Relaxed surfaces of ZnAlPSe (Pmn21)

Miller indices refer to the conventional cell with roughly a = 3.9 Å, b = 7.8 Å, c = 5.5 Å. A slab's termination, or an adsorbate's site, needn't be the most stable one. Unless it was free, the lattice is the bulk crystal's, which may come from another functional.

A (010) slab (4 Al, 4 P, 4 Se and 4 Zn atoms), relaxed in r2SCAN+rVV10:
16
Lattice="3.907 0 0 0 5.5597 0 0 0 27.6714" pbc="T T F"
Se 0 1.313 6.837
Zn 1.954 2.557 7.5
Al 0 0.076 8.928
P 1.954 4.307 8.977
P 0 1.512 10.824
Al 1.954 2.848 10.84
Zn 0 0.128 12.685
Se 1.954 4.193 12.864
Se 0 1.413 14.807
Zn 1.954 2.908 14.986
Al 0 0.068 16.831
P 1.954 4.292 16.848
P 0 1.527 18.694
Al 1.954 2.856 18.744
Zn 0 5.336 20.172
Se 1.954 4.093 20.835

A (010) slab (6 Al, 6 P, 6 Se and 6 Zn atoms), relaxed in r2SCAN+rVV10 with the first 10 atoms held:
24
Lattice="3.907 0 0 0 5.5597 0 0 0 35.525" pbc="T T F"
Se 1.954 4.138 12.848
Se 0 1.358 14.824
Zn 1.954 2.854 14.963
P 1.954 4.247 16.82
Al 0 0.009 16.856
P 0 1.467 18.705
Al 1.954 2.789 18.67
Zn 0 0.074 20.562
Se 1.954 4.138 20.701
Se 0 1.358 22.677
Se 0 1.254 6.833
Zn 1.954 2.5 7.489
Al 0 0.018 8.925
P 1.954 4.249 8.968
P 0 1.453 10.822
Al 1.954 2.788 10.829
Zn 0 0.079 12.695
Zn 1.954 2.859 22.83
Al 0 0.008 24.696
P 1.954 4.233 24.703
P 0 1.469 26.557
Al 1.954 2.798 26.6
Zn 0 5.28 28.036
Se 1.954 4.034 28.692
